Relaxed structures from a DFT study of Mg on Ga's site at the threading screw (c-type) dislocation in GaN (P63mc)

They can include metastable forms and reference structures, such as a clean host or a free molecule. Learned potentials proposed many of the starting structures, and made any amorphous part.

The defect in the dipole's cell (Ga335MgN336, charge -1), relaxed in r2SCAN:
672
Lattice="17.5781 -19.2567 2.5678 20.6375 19.2567 -2.5087 0 0 10.3674" pbc="T T T"
N 15.381 13.303 -1.391
N 16.966 10.536 -1.337
N 23.314 10.563 -1.303
N 24.898 13.328 -1.291
N 20.14 10.552 -1.242
N 18.55 13.312 -1.189
N 21.725 13.324 -1.16
N 23.296 16.093 -0.99
Ga 13.75 8.705 -0.915
Ga 26.523 8.725 -0.888
N 20.121 16.084 -0.949
Ga 15.346 11.46 -0.799
Ga 15.343 5.953 -0.656
Ga 24.922 5.986 -0.679
Ga 16.94 8.707 -0.682
Ga 23.33 8.727 -0.667
Ga 24.927 11.474 -0.732
Ga 20.135 8.719 -0.597
Ga 18.537 11.462 -0.618
Ga 21.732 11.471 -0.597
Ga 16.936 14.213 -0.574
Ga 18.539 5.966 -0.507
Ga 21.731 5.979 -0.511
Ga 20.128 14.215 -0.46
Ga 23.323 14.222 -0.509
N 4.251 3.242 -0.25
Ga 16.951 3.215 -0.324
Ga 20.141 3.227 -0.276
Ga 23.324 3.244 -0.345
Ga 18.517 16.96 -0.243
Ga 21.705 16.966 -0.226
Ga 12.197 0.463 0.023
Ga 15.382 0.468 -0.006
Ga 18.564 0.472 0.007
Ga 21.733 0.485 0.015
Ga 24.873 0.518 -0.011
N 32.805 3.208 0.013
N 7.496 3.232 0.06
N 9.264 0.389 0.235
Ga 2.632 2.289 0.231
Ga 23.383 -2.261 0.383
Ga 5.828 2.288 0.354
Ga 34.451 2.26 0.375
N 28.253 -3.165 0.484
Ga 13.825 -2.284 0.483
N 9.052 5.953 0.504
N 31.229 5.96 0.473
Ga 26.566 -2.234 0.613
Ga 31.242 2.179 0.619
N 29.583 3.196 0.626
N 10.62 8.707 0.697
N 29.657 8.726 0.735
Ga 24.983 -5.012 0.784
N 8.95 -3.148 0.778
N 10.738 3.216 0.81
Ga 32.865 4.999 0.849
N 7.432 -5.927 0.92
Ga 12.244 -5.026 0.909
Ga 10.635 -2.245 0.94
Ga 9.05 2.387 0.874
Ga 7.394 5.034 0.874
N 28.066 5.959 0.928
N 12.22 5.947 0.974
N 13.792 8.7 1.041
Ga 10.651 -7.775 1.142
Ga 26.57 -7.775 1.081
N 31.382 -3.161 1.149
N 26.487 8.728 1.067
Ga 28.155 -4.988 1.185
Ga 8.986 7.783 1.151
N 15.392 11.441 1.154
N 24.902 11.495 1.224
N 5.817 -3.165 1.317
N 26.489 3.174 1.331
Ga 29.715 4.995 1.302
N 15.37 5.922 1.301
N 24.9 5.956 1.276
N 16.963 8.688 1.272
N 23.314 8.721 1.287
N 18.556 11.462 1.335
Ga 29.741 -7.781 1.447
Ga 9.064 -4.988 1.364
N 13.798 3.139 1.441
Ga 10.582 5.027 1.393
N 18.549 5.934 1.448
N 21.727 5.948 1.443
N 20.138 8.706 1.357
N 21.728 11.479 1.357
N 16.983 14.22 1.379
N 23.313 14.252 1.446
Ga 7.479 -7.775 1.498
N 34.527 -3.171 1.515
Ga 29.741 -2.184 1.536
Ga 12.163 7.791 1.538
Ga 28.117 7.791 1.543
N 20.143 14.236 1.493
N 16.968 3.167 1.633
N 23.327 3.185 1.612
Ga 13.756 10.542 1.647
Ga 31.329 -5.023 1.684
N 7.165 -0.372 1.665
N 28.23 0.356 1.727
N 20.149 3.181 1.68
Ga 26.525 10.56 1.716
N 18.555 16.995 1.71
N 21.72 17.002 1.729
Ga 5.878 -5.033 1.785
N 4.168 -0.39 1.807
Ga 28.133 2.297 1.824
Ga 26.531 5.051 1.81
Ga 15.345 7.786 1.841
Ga 24.932 7.807 1.847
Ga 15.37 13.262 1.841
Ga 7.398 -2.254 1.891
N 1.029 -0.409 1.852
N 32.889 -0.374 1.876
N 36.076 -0.41 1.914
Ga 13.75 5.03 1.87
Ga 16.95 10.53 1.893
Ga 23.335 10.558 1.927
Ga 24.931 13.316 1.937
N 12.25 0.291 1.978
N 15.411 0.396 1.95
N 18.584 0.419 1.963
N 21.767 0.427 1.972
N 24.966 0.416 1.952
Ga 18.544 7.793 1.998
Ga 21.738 7.805 2.001
Ga 20.141 10.547 1.988
Ga 18.545 13.287 2.04
Ga 32.909 -2.288 2.148
N 29.51 -0.288 2.079
Ga 12.228 2.221 2.056
Ga 16.948 5.044 2.099
Ga 23.338 5.059 2.082
Ga 21.735 13.302 2.069
Ga 4.25 -2.28 2.188
N 2.622 2.353 2.188
Ga 20.144 5.052 2.163
Ga 23.324 16.057 2.237
N 15.399 -16.029 2.302
N 18.613 -16.022 2.25
N 17.014 -2.336 2.28
N 20.205 -2.325 2.263
N 23.409 -2.322 2.342
Ga 8.806 0.344 2.31
Ga 15.379 2.289 2.32
Ga 24.942 2.315 2.278
N 34.443 2.349 2.337
N 5.807 2.381 2.304
Ga 20.13 16.044 2.28
N 13.836 -2.361 2.435
Ga 18.562 2.301 2.398
Ga 21.75 2.31 2.395
N 17.002 -13.29 2.503
N 20.214 -13.283 2.511
N 18.612 -5.071 2.486
N 21.811 -5.062 2.535
N 18.609 -10.549 2.607
N 17.01 -7.814 2.632
N 20.213 -7.806 2.618
N 15.418 -5.081 2.586
N 26.644 -2.341 2.59
Ga 2.602 0.463 2.589
Ga 5.718 0.474 2.585
N 31.219 2.414 2.636
N 13.789 -13.295 2.658
N 23.426 -13.287 2.692
N 15.403 -10.555 2.686
N 21.816 -10.544 2.685
N 25.01 -5.049 2.74
Ga 17.003 -0.453 2.701
Ga 20.18 -0.444 2.703
Ga 23.369 -0.43 2.729
Ga 26.576 -0.425 2.744
Ga 34.486 0.446 2.68
Ga 31.364 0.534 2.7
Ga 37.656 0.454 2.663
Ga 17.012 -16.975 2.799
N 13.812 -7.818 2.796
N 23.414 -7.799 2.756
Ga 13.844 -0.459 2.754
N 8.964 2.271 2.83
N 7.423 5.062 2.828
N 32.845 5.074 2.807
N 12.199 -10.542 2.911
N 25.017 -10.548 2.918
N 12.232 -5.092 2.862
N 10.681 -2.422 2.9
N 26.603 -7.795 3.037
Ga 18.615 -3.201 2.979
Ga 21.804 -3.187 3.015
Ga 4.202 3.213 2.976
Ga 15.414 -14.234 3.125
Ga 18.606 -14.222 3.059
Ga 21.794 -14.219 3.147
N 10.61 -7.774 3.099
N 28.204 -5.061 3.143
Ga 15.443 -3.212 3.068
Ga 10.717 -0.536 3.108
N 9.032 7.769 3.109
Ga 17.015 -11.475 3.238
Ga 20.202 -11.466 3.241
Ga 17.027 -5.963 3.205
Ga 20.209 -5.951 3.183
Ga 25.005 -3.162 3.189
Ga 32.858 3.187 3.223
Ga 15.43 -8.725 3.343
Ga 18.614 -8.714 3.258
Ga 21.798 -8.705 3.324
Ga 23.393 -5.939 3.312
N 9.012 -4.993 3.325
Ga 7.377 3.181 3.272
N 29.631 5.021 3.268
Ga 13.825 -11.48 3.389
Ga 23.385 -11.465 3.403
N 29.786 -7.796 3.404
Ga 13.853 -5.979 3.385
Ga 12.302 -3.243 3.366
N 10.627 4.973 3.355
Ga 24.977 -8.706 3.539
N 7.435 -7.757 3.456
N 29.937 -2.48 3.483
N 12.204 7.755 3.497
N 28.068 7.79 3.5
Ga 12.238 -8.713 3.571
Ga 26.562 -5.944 3.606
N 31.419 -5.087 3.633
N 13.79 10.53 3.604
Ga 10.649 -11.481 3.68
Ga 10.656 -5.939 3.727
N 5.848 -4.982 3.744
Ga 28.2 -3.227 3.708
Ga 8.979 5.929 3.728
Ga 31.285 5.931 3.7
N 26.49 10.561 3.671
N 7.432 -2.172 3.849
N 27.947 2.251 3.781
N 13.794 4.987 3.828
N 26.458 5.042 3.765
N 15.376 7.765 3.797
N 24.895 7.802 3.801
N 16.966 10.535 3.847
N 15.38 13.3 3.793
Ga 9.064 -8.703 3.901
Ga 28.151 -8.708 3.87
Ga 29.638 3.186 3.87
Ga 10.573 8.705 3.924
N 20.142 10.549 3.941
N 23.315 10.561 3.881
N 24.9 13.326 3.893
Ga 29.752 -5.961 4.034
Ga 9.081 -3.169 3.982
N 12.241 2.178 4.001
Ga 10.565 3.14 4.002
N 23.302 5.04 4.035
N 18.552 7.78 3.951
N 21.725 7.795 3.954
Ga 29.703 8.711 3.962
N 18.555 13.304 3.994
N 21.727 13.322 4.023
Ga 7.479 -5.935 4.147
N 32.999 -2.278 4.091
N 4.26 -2.233 4.144
N 16.964 5.013 4.054
N 20.136 5.029 4.116
Ga 29.734 -0.701 4.158
N 24.865 2.283 4.229
Ga 12.153 5.936 4.201
Ga 28.111 5.959 4.154
N 20.126 16.08 4.235
N 23.299 16.091 4.193
N 15.38 2.248 4.273
N 21.721 2.277 4.349
Ga 13.749 8.704 4.269
Ga 26.524 8.722 4.295
Ga 31.396 -3.297 4.401
N 18.554 2.266 4.352
Ga 15.346 11.458 4.385
Ga 5.898 -3.178 4.541
N 2.652 0.503 4.541
N 5.853 0.536 4.518
Ga 15.342 5.953 4.528
Ga 24.923 5.984 4.505
Ga 16.94 8.706 4.502
Ga 23.331 8.726 4.517
Ga 24.928 11.473 4.452
N 34.517 0.496 4.622
N 37.684 0.494 4.616
Ga 26.506 3.251 4.561
Ga 20.136 8.717 4.587
Ga 18.539 11.457 4.566
Ga 21.733 11.469 4.587
Ga 16.941 14.201 4.612
Ga 34.529 -3.231 4.745
N 13.775 -0.509 4.711
N 16.973 -0.491 4.656
N 20.151 -0.482 4.657
N 23.302 -0.479 4.681
N 26.381 -0.486 4.697
N 31.317 0.392 4.655
Ga 13.741 3.202 4.663
Ga 18.539 5.965 4.677
Ga 21.732 5.978 4.672
Ga 20.13 14.212 4.723
Ga 23.324 14.22 4.675
N 17.007 -16.915 4.756
Ga 23.322 3.243 4.839
N 18.598 -3.227 4.934
Ga 7.508 -0.404 4.904
Ga 27.99 0.506 4.92
N 4.252 3.243 4.934
Ga 16.95 3.215 4.859
Ga 20.14 3.226 4.908
Ga 18.52 16.957 4.936
N 18.606 -14.174 5.014
N 15.392 -3.233 5.025
N 21.802 -3.222 4.972
Ga 4.26 -0.449 5.04
Ga 21.707 16.965 4.958
N 15.406 -14.18 5.081
N 21.803 -14.165 5.101
N 20.212 -5.963 5.138
N 25.012 -3.216 5.149
Ga 1.06 -0.459 5.081
Ga 32.921 -0.509 5.082
Ga 36.09 -0.469 5.145
N 10.466 -0.406 5.089
N 17.007 -11.443 5.192
N 20.21 -11.437 5.194
N 18.611 -8.703 5.211
N 17.006 -5.968 5.159
Ga 12.197 0.462 5.206
Ga 15.382 0.468 5.178
Ga 18.564 0.472 5.19
Ga 21.732 0.484 5.198
Ga 24.871 0.515 5.172
N 7.496 3.233 5.244
N 32.803 3.214 5.189
N 13.804 -11.446 5.344
N 15.405 -8.707 5.297
N 21.816 -8.703 5.278
N 13.797 -5.966 5.342
N 23.42 -5.961 5.268
N 12.168 -3.208 5.329
N 23.413 -11.447 5.358
N 9.265 0.389 5.419
Ga 2.633 2.289 5.415
Ga 15.409 -16.063 5.531
Ga 18.599 -16.051 5.478
N 12.199 -8.706 5.528
N 25.018 -8.715 5.496
Ga 17.006 -2.284 5.509
Ga 20.194 -2.278 5.49
Ga 5.829 2.288 5.538
N 10.607 -11.469 5.639
N 26.62 -5.956 5.566
Ga 23.381 -2.262 5.567
Ga 34.45 2.257 5.567
Ga 17.009 -13.306 5.732
Ga 20.193 -13.296 5.74
N 10.592 -5.938 5.687
Ga 18.611 -5.035 5.716
N 28.239 -3.175 5.662
Ga 13.825 -2.284 5.667
N 9.052 5.953 5.688
N 31.224 5.957 5.659
Ga 18.607 -10.546 5.837
N 28.199 -8.725 5.828
Ga 20.205 -7.787 5.848
Ga 15.426 -5.041 5.816
Ga 21.799 -5.027 5.764
Ga 26.563 -2.234 5.799
N 29.547 3.207 5.818
Ga 13.826 -13.31 5.881
Ga 23.377 -13.299 5.918
Ga 15.421 -10.552 5.915
Ga 21.794 -10.541 5.914
N 9.021 -8.703 5.858
Ga 17.018 -7.794 5.862
Ga 31.24 2.284 5.893
N 10.62 8.709 5.881
N 29.655 8.727 5.919
Ga 13.832 -7.797 6.026
Ga 23.392 -7.782 5.985
N 29.792 -5.952 5.991
Ga 24.982 -5.012 5.967
N 8.95 -3.148 5.961
N 10.738 3.217 5.994
Ga 32.868 5.01 6.042
Ga 12.236 -10.554 6.138
Ga 24.98 -10.549 6.145
N 7.432 -5.928 6.104
Ga 12.244 -5.027 6.093
Ga 10.635 -2.246 6.123
Ga 9.05 2.387 6.058
Ga 7.394 5.035 6.058
N 28.057 5.964 6.109
N 12.22 5.948 6.158
N 13.792 8.701 6.225
Ga 10.65 -7.776 6.325
Ga 26.569 -7.776 6.265
N 31.374 -3.163 6.332
Ga 8.986 7.784 6.335
N 26.484 8.731 6.25
N 15.391 11.444 6.338
Ga 28.153 -4.989 6.37
N 24.901 11.495 6.407
Ga 9.064 -4.988 6.547
N 5.818 -3.166 6.5
N 26.477 3.179 6.518
Ga 29.703 5.008 6.502
N 15.369 5.923 6.485
N 24.897 5.958 6.459
N 16.963 8.689 6.456
N 20.137 8.707 6.541
N 23.312 8.722 6.471
N 18.555 11.464 6.52
N 21.727 11.48 6.541
Ga 29.74 -7.781 6.63
N 13.798 3.139 6.624
Ga 10.582 5.027 6.576
N 18.548 5.935 6.631
N 21.725 5.95 6.627
N 16.98 14.225 6.567
N 23.312 14.252 6.629
Ga 7.48 -7.776 6.682
N 34.541 -3.197 6.699
Ga 29.726 -2.172 6.72
Ga 12.163 7.792 6.722
Ga 28.113 7.795 6.728
N 20.142 14.236 6.677
N 7.166 -0.372 6.849
N 16.968 3.168 6.816
N 23.321 3.187 6.796
Ga 13.756 10.543 6.831
Ga 31.328 -5.021 6.867
N 28.171 0.339 6.899
N 20.146 3.181 6.864
Ga 26.524 10.562 6.899
N 18.554 16.994 6.892
N 21.718 17.002 6.913
Ga 5.879 -5.034 6.969
N 1.037 -0.409 7.036
N 4.171 -0.391 6.99
N 32.976 -0.432 7.002
Ga 28.105 2.28 7.023
Ga 26.526 5.054 6.996
Ga 15.345 7.787 7.025
Ga 24.93 7.809 7.031
Ga 15.368 13.265 7.024
Ga 7.399 -2.254 7.074
N 36.099 -0.413 7.1
N 15.41 0.396 7.134
N 18.582 0.42 7.146
N 24.953 0.416 7.135
Ga 13.749 5.031 7.054
Ga 16.949 10.531 7.077
Ga 23.334 10.559 7.11
Ga 24.93 13.316 7.12
N 29.458 -0.28 7.231
N 12.25 0.291 7.162
N 21.762 0.427 7.155
Ga 12.228 2.221 7.24
Ga 18.543 7.793 7.182
Ga 21.737 7.806 7.185
Ga 20.14 10.548 7.172
Ga 18.543 13.29 7.225
Ga 32.927 -2.293 7.325
Ga 16.947 5.044 7.283
Ga 20.143 5.053 7.347
Ga 23.335 5.061 7.266
Ga 21.734 13.303 7.252
N 18.613 -16.021 7.434
Ga 4.251 -2.28 7.372
N 20.204 -2.326 7.447
N 2.623 2.353 7.372
Ga 23.323 16.057 7.42
N 15.397 -16.028 7.489
N 17.014 -2.337 7.464
N 23.407 -2.322 7.526
Ga 8.807 0.345 7.493
Ga 15.378 2.289 7.503
Ga 24.933 2.315 7.463
N 34.441 2.338 7.525
N 5.808 2.381 7.487
Ga 20.128 16.044 7.462
N 13.836 -2.361 7.619
Ga 18.56 2.302 7.582
Ga 21.747 2.31 7.579
N 17.002 -13.29 7.687
N 20.214 -13.283 7.695
N 18.612 -5.071 7.67
N 21.811 -5.063 7.719
N 13.788 -13.294 7.838
N 18.609 -10.549 7.791
N 17.01 -7.814 7.815
N 20.213 -7.806 7.802
N 15.418 -5.081 7.769
N 26.641 -2.34 7.779
Ga 2.606 0.463 7.773
Ga 5.72 0.474 7.769
Mg 31.378 0.504 7.815
Ga 37.664 0.453 7.848
N 31.209 2.488 7.844
N 23.427 -13.286 7.876
N 15.403 -10.554 7.869
N 21.816 -10.544 7.869
N 23.414 -7.799 7.94
N 25.009 -5.049 7.923
Ga 13.844 -0.459 7.938
Ga 17.002 -0.453 7.885
Ga 20.178 -0.444 7.887
Ga 23.363 -0.43 7.912
Ga 26.563 -0.425 7.931
Ga 34.483 0.421 7.853
Ga 17.012 -16.974 7.983
N 13.812 -7.819 7.98
N 12.232 -5.093 8.045
N 8.965 2.271 8.014
N 7.424 5.062 8.011
N 32.858 5.089 7.995
N 12.198 -10.543 8.094
N 25.017 -10.546 8.102
N 10.68 -2.422 8.083
Ga 18.606 -14.222 8.243
N 26.604 -7.791 8.222
Ga 18.615 -3.201 8.163
Ga 21.803 -3.188 8.199
Ga 4.203 3.214 8.16
Ga 15.414 -14.232 8.309
Ga 21.794 -14.218 8.331
N 10.61 -7.774 8.283
N 28.207 -5.048 8.331
Ga 15.443 -3.212 8.252
Ga 10.717 -0.536 8.292
N 9.033 7.77 8.293
Ga 17.015 -11.475 8.422
Ga 20.202 -11.465 8.424
Ga 18.614 -8.714 8.441
Ga 17.027 -5.963 8.389
Ga 20.209 -5.951 8.367
Ga 25.005 -3.163 8.372
Ga 32.853 3.193 8.417
Ga 15.43 -8.725 8.527
Ga 21.799 -8.705 8.508
Ga 23.394 -5.939 8.495
N 9.012 -4.993 8.509
Ga 12.302 -3.243 8.549
Ga 7.378 3.182 8.456
N 10.627 4.973 8.538
N 29.623 5.046 8.458
Ga 13.825 -11.478 8.573
Ga 23.386 -11.464 8.587
N 7.434 -7.757 8.639
N 29.787 -7.793 8.588
Ga 13.853 -5.979 8.569
Ga 24.978 -8.704 8.723
N 29.948 -2.449 8.672
N 12.204 7.755 8.68
N 28.065 7.797 8.685
Ga 12.238 -8.713 8.755
Ga 26.565 -5.939 8.79
N 31.418 -5.08 8.817
N 13.791 10.532 8.787
Ga 10.647 -11.48 8.865
Ga 10.656 -5.939 8.911
N 5.847 -4.982 8.927
Ga 28.213 -3.209 8.892
N 26.456 5.047 8.95
Ga 8.979 5.93 8.912
Ga 31.288 5.936 8.88
N 26.488 10.564 8.855
N 7.432 -2.172 9.033
N 27.957 2.262 8.971
Ga 29.67 3.191 9.025
N 13.794 4.988 9.012
N 15.376 7.766 8.98
N 24.894 7.805 8.985
Ga 9.063 -8.703 9.085
Ga 28.152 -8.706 9.054
N 18.552 7.781 9.135
N 21.724 7.796 9.138
Ga 10.573 8.706 9.108
Ga 29.703 8.713 9.145
Ga 29.753 -5.957 9.217
Ga 9.08 -3.168 9.166
N 12.241 2.178 9.185
Ga 10.565 3.141 9.186
N 16.964 5.014 9.237
N 23.301 5.041 9.219
Ga 7.479 -5.935 9.331
N 32.992 -2.259 9.284
N 4.259 -2.233 9.328
Ga 29.744 -0.645 9.3
N 20.136 5.029 9.3
Ga 28.11 5.965 9.34
N 24.868 2.285 9.414
Ga 12.153 5.936 9.385
N 15.38 2.248 9.457
N 18.554 2.266 9.536
N 21.722 2.277 9.533
Ga 31.396 -3.286 9.58
Ga 5.897 -3.178 9.725
N 2.65 0.503 9.726
N 5.852 0.536 9.702
Ga 26.512 3.254 9.74
N 16.974 -0.49 9.84
N 20.152 -0.482 9.841
N 34.499 0.484 9.818
N 37.679 0.493 9.802
Ga 13.741 3.202 9.847
N 17.01 -16.915 9.94
Ga 34.522 -3.219 9.925
N 13.775 -0.509 9.894
N 23.305 -0.478 9.865
N 26.388 -0.481 9.893
N 31.288 0.447 9.89
N 18.598 -3.227 10.118
Ga 7.507 -0.404 10.088
Ga 28 0.507 10.107
N 18.608 -14.173 10.198
N 15.392 -3.233 10.208
N 21.803 -3.221 10.156
Ga 4.259 -0.449 10.224
N 15.408 -14.181 10.264
N 21.804 -14.165 10.285
N 17.006 -5.967 10.343
N 20.213 -5.963 10.322
N 25.015 -3.216 10.333
Ga 1.057 -0.46 10.265
Ga 32.871 -0.475 10.259
Ga 36.082 -0.471 10.323
N 10.465 -0.406 10.273
N 17.008 -11.443 10.376
N 20.211 -11.436 10.378
N 18.611 -8.703 10.395
N 13.808 -11.44 10.527
N 23.413 -11.446 10.542
N 15.407 -8.705 10.481
N 21.817 -8.702 10.462
N 13.797 -5.965 10.525
N 23.421 -5.961 10.452
N 12.168 -3.207 10.513
Ga 15.406 -16.067 10.711
Ga 18.6 -16.05 10.661
N 12.2 -8.704 10.711
N 25.019 -8.713 10.68
N 26.623 -5.952 10.749
Ga 17.007 -2.284 10.692
Ga 20.194 -2.278 10.674
N 10.608 -11.463 10.822
Ga 17.01 -13.306 10.915
Ga 20.194 -13.295 10.924
N 10.592 -5.937 10.871
Ga 18.611 -5.035 10.899
Ga 21.8 -5.026 10.947
Ga 18.607 -10.546 11.021
N 9.021 -8.701 11.042
N 28.2 -8.723 11.012
Ga 17.019 -7.793 11.046
Ga 20.205 -7.786 11.032
Ga 15.426 -5.04 10.999
Ga 13.833 -13.303 11.068
Ga 23.378 -13.299 11.102
Ga 15.424 -10.549 11.099
Ga 21.794 -10.54 11.098
Ga 13.833 -7.795 11.21
Ga 23.392 -7.782 11.169
N 29.794 -5.95 11.174
Ga 12.238 -10.551 11.321
Ga 24.98 -10.548 11.329
